Relaxed point defects in Al8Au3Ga (R3m)

Each is one defect in a periodic cell, named by the atoms that it adds and removes. Nearby atoms may have rearranged, and its site needn't be the most stable one. Unless it was free, the lattice is the bulk crystal's, which may come from another functional.

One interstitial H atom (Al24Au9Ga3H), relaxed in r2SCAN with the lattice free:
37
Lattice="-4.2872 7.4474 -0.0219 -0.0265 0.0153 -10.4057 -12.9217 7.4432 -10.4494" pbc="T T T"
Au -12.911 9.933 -17.393
Au -15.052 13.605 -17.372
Al -12.925 12.387 -16.569
Al -10.841 8.63 -16.511
Al -12.947 9.885 -14.79
Al -15.095 13.67 -14.777
Au -10.83 8.68 -13.894
Al -12.926 12.395 -13.902
Al -8.625 7.492 -13.062
Al -6.418 3.724 -13.035
Al -10.611 8.803 -11.368
Al -4.222 4.933 -11.32
Ga -8.606 4.979 -11.294
Al -6.525 8.671 -11.312
Au -2.16 3.668 -10.412
Au -6.355 3.84 -10.419
Al -4.341 7.413 -10.396
Au -8.67 7.483 -10.419
H -12.098 8.912 -10.389
Al -4.305 2.499 -9.572
Al -15.013 13.568 -9.583
Al -6.57 6.243 -9.519
Al -12.874 10.226 -9.509
Al -6.457 3.735 -7.805
Al -2.16 3.715 -7.782
Al -8.638 7.391 -7.811
Ga -4.313 7.412 -7.793
Au -6.504 6.176 -6.933
Al -8.607 9.902 -6.926
Al -4.318 5.028 -6.091
Al -6.377 8.642 -6.114
Al -6.423 6.197 -4.345
Ga -8.613 9.915 -4.332
Au -4.288 4.983 -3.49
Au -6.437 8.651 -3.51
Al -4.314 7.434 -2.666
Al -2.204 3.655 -2.625
